Relaxed surfaces of RbCuSe (Cmcm)

Miller indices refer to the conventional cell with roughly a = 5.1 Å, b = 15.0 Å, c = 5.0 Å. A slab's termination, or an adsorbate's site, needn't be the most stable one. Unless it was free, the lattice is the bulk crystal's, which may come from another functional.

A (010) slab (4 Cu, 4 Rb and 4 Se atoms), relaxed in r2SCAN+rVV10:
12
Lattice="4.9984 0 0 0 5.0956 0 0 0 27.7109" pbc="T T F"
Rb 1.25 0 8
Se 3.749 2.548 8.208
Cu 2.503 2.548 10.105
Cu 4.995 2.548 10.105
Se 1.25 2.548 11.996
Rb 3.749 0 12.291
Rb 1.25 2.548 15.42
Se 3.749 0 15.715
Cu 0.003 0 17.606
Cu 2.496 0 17.606
Se 1.25 0 19.503
Rb 3.749 2.548 19.711

A (110) slab (6 Cu, 6 Rb and 6 Se atoms), relaxed in r2SCAN+rVV10:
18
Lattice="4.9984 0 0 0 7.9049 0 0 0 28.9762" pbc="T T F"
Rb 3.749 6.56 8.167
Se 3.749 3.422 9.157
Cu 0.011 1.611 9.611
Cu 2.488 1.611 9.611
Se 1.25 7.679 10.163
Rb 1.25 4.458 11.437
Rb 3.749 0.406 12.713
Se 3.749 5.103 13.963
Cu 0 3.285 14.488
Cu 2.499 3.285 14.488
Se 1.25 1.466 15.013
Rb 1.25 6.163 16.263
Rb 3.749 2.112 17.539
Se 3.749 6.796 18.813
Cu 2.511 4.958 19.365
Cu 4.987 4.958 19.365
Se 1.25 3.148 19.819
Rb 1.25 0.01 20.809

A (021) slab (16 Cu, 16 Rb and 16 Se atoms), relaxed in r2SCAN+rVV10 with the first 18 atoms held:
48
Lattice="9.3526 0 0 -2.7763 9.8058 0 0 0 32.5486" pbc="T T F"
Rb 3.538 3.65 14.033
Rb 2.15 8.553 14.033
Cu 6.632 1.878 14.196
Cu 5.244 6.781 14.196
Rb 0.372 0.105 14.359
Rb -1.016 5.008 14.359
Se 3.115 0.882 16.263
Cu 5.296 1.499 16.274
Se 7.477 2.117 16.286
Se 1.727 5.785 16.263
Cu 3.908 6.402 16.274
Se 6.089 7.02 16.286
Rb 0.867 2.893 18.19
Rb -0.521 7.796 18.19
Cu 3.96 1.121 18.352
Cu 2.572 6.024 18.352
Rb 5.666 4.252 18.515
Rb 4.277 9.155 18.515
Se -1.644 7.925 7.994
Se -0.491 3.553 8.096
Cu -0.971 5.775 8.177
Rb 5.207 9.673 9.598
Rb 6.06 4.457 9.968
Cu -1.267 7.522 10.145
Rb 2.756 0.776 10.178
Cu -0.005 3.113 10.208
Rb 1.614 5.862 10.318
Se 5.786 1.634 12.072
Cu 7.971 2.26 12.116
Se 4.393 6.665 12.079
Cu 6.588 7.219 12.115
Se 0.831 2.789 12.281
Se -0.56 7.736 12.301
Se 0.411 0.166 20.248
Se -0.979 5.113 20.268
Cu 2.616 0.683 20.433
Cu 1.233 5.642 20.433
Se 4.811 1.237 20.469
Se 3.417 6.268 20.477
Rb 7.59 2.04 22.23
Cu -0.143 4.789 22.341
Cu 1.119 0.38 22.404
Rb 6.447 7.126 22.371
Rb 3.144 3.445 22.58
Rb 1.221 8.034 22.95
Cu 0.823 2.127 24.372
Se 0.342 4.348 24.453
Se -1.281 9.783 24.555

A (221) slab (20 Cu, 20 Rb and 20 Se atoms), relaxed in r2SCAN+rVV10:
60
Lattice="11.2205 0 0 -2.3141 15.6394 0 0 0 26.761" pbc="T T F"
Cu -1.744 15.256 7.424
Rb 2.986 5.543 8.194
Rb 2.023 13.266 8.171
Cu 0.998 8.169 9.046
Cu 2.122 0.28 9.077
Se 3.191 2.245 9.067
Se -0.162 6.27 9.102
Se 2.114 10.143 9.087
Se -1.288 13.885 9.087
Cu 4.445 0.654 10.062
Rb -0.086 3.084 10.096
Cu 3.299 8.481 10.057
Rb -1.22 10.443 10.056
Rb 7.922 6.226 10.263
Rb 6.691 14.029 10.352
Cu 6.703 0.964 11.116
Se 4.495 6.812 11.062
Cu 5.558 8.819 11.072
Se 3.287 14.613 11.072
Se 7.793 2.932 11.235
Se 6.662 10.793 11.22
Rb 3.274 11.304 12.22
Cu 8.912 1.3 12.324
Rb 4.453 3.568 12.259
Rb 1.04 6.915 12.304
Cu 7.708 9.125 12.335
Rb -0.075 14.738 12.413
Se 1.041 3.625 13.346
Cu -0.056 1.642 13.352
Se 8.847 7.49 13.414
Cu -1.276 9.472 13.409
Se -0.168 11.456 13.357
Se 7.742 15.298 13.404
Rb 7.649 12.016 14.348
Cu 2.181 1.989 14.426
Cu 0.976 9.815 14.437
Rb 8.848 4.199 14.457
Rb 5.436 7.546 14.502
Rb 4.3 15.45 14.541
Se 3.226 0.321 15.541
Se 2.095 8.183 15.526
Cu 3.186 10.15 15.645
Cu 4.331 2.295 15.689
Se 5.393 4.302 15.699
Se 4.288 12.141 15.689
Rb 0.884 12.725 16.409
Rb 1.967 4.889 16.498
Rb 11.109 0.671 16.705
Cu 6.589 2.633 16.704
Rb 9.975 8.031 16.665
Cu 5.444 10.461 16.699
Se 7.775 0.971 17.674
Cu 8.89 2.945 17.714
Se 10.05 4.844 17.659
Se 6.698 8.869 17.694
Cu 7.767 10.834 17.684
Se 8.862 12.869 17.674
Rb 6.903 5.572 18.567
Rb 5.552 13.488 18.59
Cu 9.319 11.497 19.336

A (221) slab (10 Cu, 10 Rb and 10 Se atoms), relaxed in r2SCAN+rVV10 with the first 9 atoms held:
30
Lattice="7.9049 0 0 1.6424 11.0997 0 0 0 26.6758" pbc="T T F"
Rb 5.035 4.882 12.209
Cu 7.905 9.003 12.294
Rb 1.227 2.025 12.379
Cu 6.262 0.155 13.38
Se 4.472 1.545 13.374
Se 1.79 9.864 13.386
Rb 5.035 9.384 14.381
Cu 6.262 2.405 14.467
Rb 1.227 6.527 14.552
Cu 0.267 0.26 7.556
Rb 2.926 3.927 8.11
Se 1.833 0.779 9.047
Cu 7.895 2.158 8.986
Se 6.106 3.515 9.001
Cu 7.88 4.497 9.997
Rb 5.089 0.355 10.132
Rb 2.915 8.673 10.345
Se 1.815 5.38 10.997
Cu 7.926 6.778 11.054
Se 6.141 8.151 11.155
Se 8.086 3.249 15.491
Cu 6.297 4.633 15.622
Se 4.454 5.96 15.611
Rb 3.392 2.653 16.564
Cu 6.262 6.919 16.627
Rb 9.184 11.049 16.755
Se 8.064 7.858 17.606
Cu 6.278 9.247 17.6
Se 4.522 10.607 17.56
Rb 3.376 7.608 18.555

A (332) slab (16 Cu, 16 Rb and 16 Se atoms), relaxed in r2SCAN+rVV10 with the first 19 atoms held:
48
Lattice="7.9049 0 0 3.2847 17.8305 0 0 0 27.4834" pbc="T T F"
Se 4.472 5.076 11.584
Rb 10.775 16.691 12.007
Rb 3.393 1.717 12.186
Se 9.695 13.332 12.609
Cu 6.262 5.797 12.772
Cu 7.905 14.712 12.772
Se 6.114 16.093 12.936
Rb 9.132 9.877 13.359
Rb 5.035 12.734 13.538
Se 8.053 6.518 13.961
Cu 6.262 7.899 14.125
Cu 7.905 16.814 14.125
Se 4.472 9.28 14.288
Rb 7.49 3.064 14.711
Rb 3.393 5.92 14.89
Se 9.695 17.535 15.313
Cu 4.62 1.085 15.477
Cu 6.262 10.001 15.477
Se 2.83 2.466 15.64
Rb 1.254 1.041 8.077
Se 3.358 15.776 8.734
Cu 9.536 17.163 8.852
Se 4.472 0.719 9.016
Rb 2.82 12.429 9.293
Rb 6.628 15.245 9.439
Cu 6.281 1.554 10.075
Se 1.732 9.129 10.066
Cu 7.87 10.463 10.139
Se 6.084 11.865 10.304
Rb 1.232 5.85 10.627
Rb 4.962 8.576 10.748
Se 8.095 2.399 11.182
Cu 6.262 3.721 11.33
Cu 7.884 12.563 11.476
Rb 9.037 14.051 15.96
Rb 5.007 16.923 16.073
Se 7.98 10.715 16.778
Cu 4.618 3.182 16.857
Cu 6.209 12.09 16.921
Se 4.442 13.558 16.993
Rb 7.409 7.267 17.324
Rb 3.34 10.114 17.469
Se 6.359 3.987 18.052
Cu 4.591 5.358 18.212
Se 2.757 6.75 18.322
Rb 1.677 3.48 18.754
Cu 5.59 13.317 18.869
Cu 4.39 7.154 19.782

A (332) slab (16 Cu, 16 Rb and 16 Se atoms), relaxed in r2SCAN+rVV10 with the first 19 atoms held:
48
Lattice="7.9049 0 0 3.2847 17.8305 0 0 0 27.4834" pbc="T T F"
Se 4.472 5.076 11.584
Rb 10.775 16.691 12.007
Rb 3.393 1.717 12.186
Se 9.695 13.332 12.609
Cu 6.262 5.797 12.772
Cu 7.905 14.712 12.772
Se 6.114 16.093 12.936
Rb 9.132 9.877 13.359
Rb 5.035 12.734 13.538
Se 8.053 6.518 13.961
Cu 6.262 7.899 14.125
Cu 7.905 16.814 14.125
Se 4.472 9.28 14.288
Rb 7.49 3.064 14.711
Rb 3.393 5.92 14.89
Se 9.695 17.535 15.313
Cu 4.62 1.085 15.477
Cu 6.262 10.001 15.477
Se 2.83 2.466 15.64
Rb 1.253 1.049 8.072
Se 3.357 15.779 8.723
Cu 9.536 17.166 8.844
Se 4.471 0.718 9.007
Rb 2.824 12.433 9.294
Rb 6.626 15.249 9.446
Cu 6.278 1.557 10.066
Se 1.733 9.132 10.051
Cu 7.875 10.467 10.131
Se 6.088 11.865 10.296
Rb 1.234 5.849 10.639
Rb 4.965 8.575 10.764
Se 8.094 2.398 11.17
Cu 6.262 3.723 11.325
Cu 7.886 12.566 11.471
Rb 9.056 14.048 15.976
Rb 5.014 16.931 16.09
Se 7.993 10.726 16.75
Cu 4.617 3.194 16.854
Cu 6.214 12.089 16.932
Se 4.472 13.573 17.01
Rb 7.415 7.285 17.329
Rb 3.324 10.102 17.452
Se 6.364 4.005 18.036
Cu 4.597 5.378 18.216
Se 2.748 6.739 18.314
Rb 1.677 3.483 18.763
Cu 5.293 12.948 18.973
Cu 4.41 7.275 19.699

A (111) slab (20 Cu, 20 Rb and 20 Se atoms), relaxed in r2SCAN+rVV10:
60
Lattice="7.9049 0 0 3.2847 13.8927 0 0 0 33.2549" pbc="T T F"
Cu 0.601 0.883 7.524
Se 1.761 0.368 9.316
Rb 2.868 4.112 9.411
Se 3.398 7.39 9.377
Rb 4.526 10.643 9.366
Cu 7.928 1.83 9.63
Cu 9.562 8.743 9.671
Se 6.167 3.179 10.009
Rb 6.659 6.808 10.039
Se 7.823 10.171 10.043
Rb 8.402 13.626 10.086
Cu 7.888 3.596 11.422
Cu 9.592 10.547 11.408
Se 1.766 3.996 12.762
Rb 2.884 7.496 12.772
Se 3.454 11.044 12.758
Rb 1.228 0.524 12.878
Cu 9.552 12.351 13.145
Cu 7.927 5.386 13.164
Rb 5.045 3.338 13.514
Rb 6.711 10.256 13.467
Se 7.776 13.71 13.546
Se 6.15 6.726 13.566
Cu 6.269 0.251 14.886
Cu 7.921 7.186 14.902
Se 8.039 0.696 16.236
Se 9.686 7.645 16.242
Rb 1.218 4.126 16.292
Rb 2.867 11.06 16.268
Cu 6.262 2.045 16.627
Cu 7.905 8.992 16.627
Se 4.486 3.394 17.019
Rb 5.038 6.923 16.987
Se 6.123 10.338 17.013
Rb 6.687 13.857 16.963
Cu 6.256 3.84 18.368
Cu 7.889 10.797 18.353
Rb 7.48 0.753 19.741
Se 8.034 4.274 19.709
Se 9.66 11.257 19.689
Rb 9.098 7.728 19.788
Cu 6.258 5.633 20.11
Cu 7.883 12.597 20.091
Rb 3.393 3.567 20.377
Se 2.854 0.095 20.493
Se 4.451 6.939 20.497
Rb 5.021 10.487 20.483
Cu 4.637 0.495 21.833
Cu 6.217 7.436 21.847
Se 6.358 0.912 23.246
Rb 7.408 4.357 23.168
Se 7.987 7.812 23.211
Rb 9.151 11.176 23.216
Cu 4.597 2.261 23.625
Cu 6.248 9.24 23.583
Rb 5.037 13.871 23.844
Se 2.859 3.723 23.939
Rb 3.379 7.34 23.889
Se 4.507 10.594 23.878
Cu 4.019 3.207 25.731

A (312) slab (16 Cu, 16 Rb and 16 Se atoms), relaxed in r2SCAN+rVV10:
48
Lattice="9.3526 0 0 -1.4377 14.57 0 0 0 26.7357" pbc="T T F"
Cu 2.534 9.709 7.904
Se 0.774 1.216 8.313
Rb 3.137 3.506 8.26
Cu 7.954 1.629 8.47
Rb 1.805 13.77 8.795
Se 5.72 1.458 8.882
Se 3.649 10.713 9.512
Rb 6.502 13.137 9.454
Cu 6.664 3.317 9.775
Cu 1.389 10.445 9.855
Se -0.823 10.21 10.213
Rb 5.819 8.112 10.26
Se 7.476 5.129 10.886
Rb 0.786 7.168 11.069
Cu 5.258 4.807 11.197
Cu 0.035 12.003 11.302
Rb 0.344 2.362 11.493
Se 3.035 4.59 11.6
Se 0.918 13.831 12.3
Rb 5.014 1.512 12.353
Cu 3.96 6.384 12.637
Cu -1.305 13.6 12.69
Rb 3.104 11.242 13.003
Se 5.823 13.329 13.037
Se 4.819 8.203 13.699
Rb 7.537 10.289 13.733
Cu 2.594 7.931 14.046
Cu 8.12 0.578 14.099
Rb 7.066 5.45 14.383
Se 0.371 7.701 14.436
Se 9.045 2.371 15.136
Rb 2.383 4.6 15.243
Cu 1.254 9.528 15.434
Cu 6.821 2.155 15.538
Rb 0.503 14.364 15.666
Se 4.603 1.832 15.85
Se 2.112 11.322 16.522
Rb 4.823 13.42 16.476
Cu -0.099 11.087 16.881
Cu 5.415 3.645 16.961
Se 6.992 10.818 17.223
Rb 4.14 8.394 17.282
Se 6.359 5.503 17.854
Rb -0.516 7.761 17.941
Cu 4.126 5.333 18.266
Se 1.953 5.745 18.422
Rb 8.942 3.455 18.476
Cu 8.108 11.823 18.832

A (101) slab (12 Cu, 12 Rb and 12 Se atoms), relaxed in r2SCAN+rVV10:
36
Lattice="7.1379 0 0 0 14.966 0 0 0 26.6048" pbc="T T F"
Cu 0.855 14.751 7.528
Rb 0.837 9.508 8.878
Se 4.284 9.298 8.99
Rb 4.39 12.587 9.014
Se 0.753 13.088 8.965
Cu 1.803 0.038 9.688
Cu 5.322 7.482 9.724
Se 2.764 1.924 10.451
Rb 2.759 5.473 10.547
Se 6.362 5.618 10.522
Rb 6.323 2.23 10.624
Cu 3.528 0.071 11.512
Cu 7.042 7.534 11.526
Rb 4.309 9.675 12.41
Se 0.704 9.424 12.517
Rb 0.77 12.828 12.546
Se 4.289 13.138 12.489
Cu 5.272 0.046 13.306
Cu 1.659 7.529 13.299
Se 6.227 1.941 14.088
Rb 6.161 5.345 14.059
Se 2.642 5.655 14.116
Rb 2.623 2.192 14.195
Cu 7.027 0.051 15.079
Cu 3.404 7.554 15.093
Rb 0.609 9.713 15.981
Rb 4.173 12.956 16.057
Se 0.57 13.101 16.083
Se 4.167 9.407 16.154
Cu 1.609 -0.001 16.881
Cu 5.129 7.521 16.917
Se 2.648 1.814 17.615
Rb 2.542 5.104 17.591
Se 6.179 5.605 17.64
Rb 6.095 2.025 17.727
Cu 6.077 7.268 19.077

A (121) slab (14 Cu, 14 Rb and 14 Se atoms), relaxed in r2SCAN+rVV10:
42
Lattice="7.1379 0 0 -0.1375 16.5805 0 0 0 25.8149" pbc="T T F"
Cu 2.615 15.508 7.775
Se 2.421 4.871 7.993
Rb 6.074 5.022 8.036
Cu 3.467 6.881 8.087
Se 4.675 8.739 8.216
Rb 0.937 9.041 8.221
Rb 4.39 11.749 9.509
Se 0.797 12.256 9.547
Cu 1.798 14.264 9.651
Cu 1.808 6.113 9.782
Se 2.811 16.307 9.813
Rb 6.437 0.085 9.989
Rb 2.715 3.02 11
Se 6.239 3.224 11.161
Cu -0.011 13.5 11.253
Cu 0.096 5.258 11.369
Rb 4.568 7.533 11.438
Se 1.033 7.311 11.561
Rb 0.927 10.448 12.66
Cu 5.457 4.451 12.907
Se 4.454 10.683 12.89
Cu 5.388 12.741 12.907
Se 6.322 14.799 12.925
Rb 2.711 15.033 13.155
Se 2.742 1.59 14.254
Rb 6.345 1.369 14.376
Cu 3.68 3.643 14.446
Cu 3.649 11.981 14.562
Se 4.674 5.677 14.654
Rb 1.06 5.881 14.815
Rb 4.477 8.817 15.826
Cu 1.967 2.788 16.033
Se 0.827 9.175 16.002
Cu 1.84 11.218 16.164
Se 2.841 13.226 16.268
Rb 6.386 13.732 16.306
Se 6.238 0.162 17.599
Rb 2.701 16.44 17.594
Cu 0.308 2.02 17.727
Rb 4.84 3.879 17.779
Se 1.354 4.03 17.822
Cu 1.023 9.974 18.04

A (111) slab (10 Cu, 10 Rb and 10 Se atoms), relaxed in r2SCAN+rVV10 with the first 14 atoms held:
30
Lattice="7.1379 0 0 -1.8189 7.6928 0 0 0 31.9485" pbc="T T F"
Rb 2.763 4.14 12.216
Se -0.806 4.405 12.279
Cu 5.457 6.038 13.586
Se 4.582 7.671 14.892
Rb 2.831 0.243 14.955
Cu 3.706 5.624 15.321
Rb -0.738 3.312 15.687
Se 2.831 3.577 15.75
Cu 1.956 5.21 17.057
Se 1.081 6.843 18.363
Rb 4.65 7.108 18.426
Cu 0.206 4.796 18.792
Rb 2.9 2.484 19.158
Se 6.469 2.75 19.221
Rb 2.639 1.849 8.019
Se 6.279 1.55 8.054
Cu 3.546 7.263 8.402
Rb -0.963 4.886 8.699
Se 2.612 5.232 8.816
Cu 1.824 6.881 10.147
Rb 6.351 1.081 11.441
Se 2.782 0.804 11.498
Cu 0.082 6.444 11.859
Cu 5.603 4.384 20.534
Se 4.783 6.002 21.889
Rb 1.219 6.234 21.859
Cu 3.881 3.978 22.335
Rb 6.588 1.655 22.593
Se 2.986 1.892 22.651
Cu 2.479 3.407 24.215
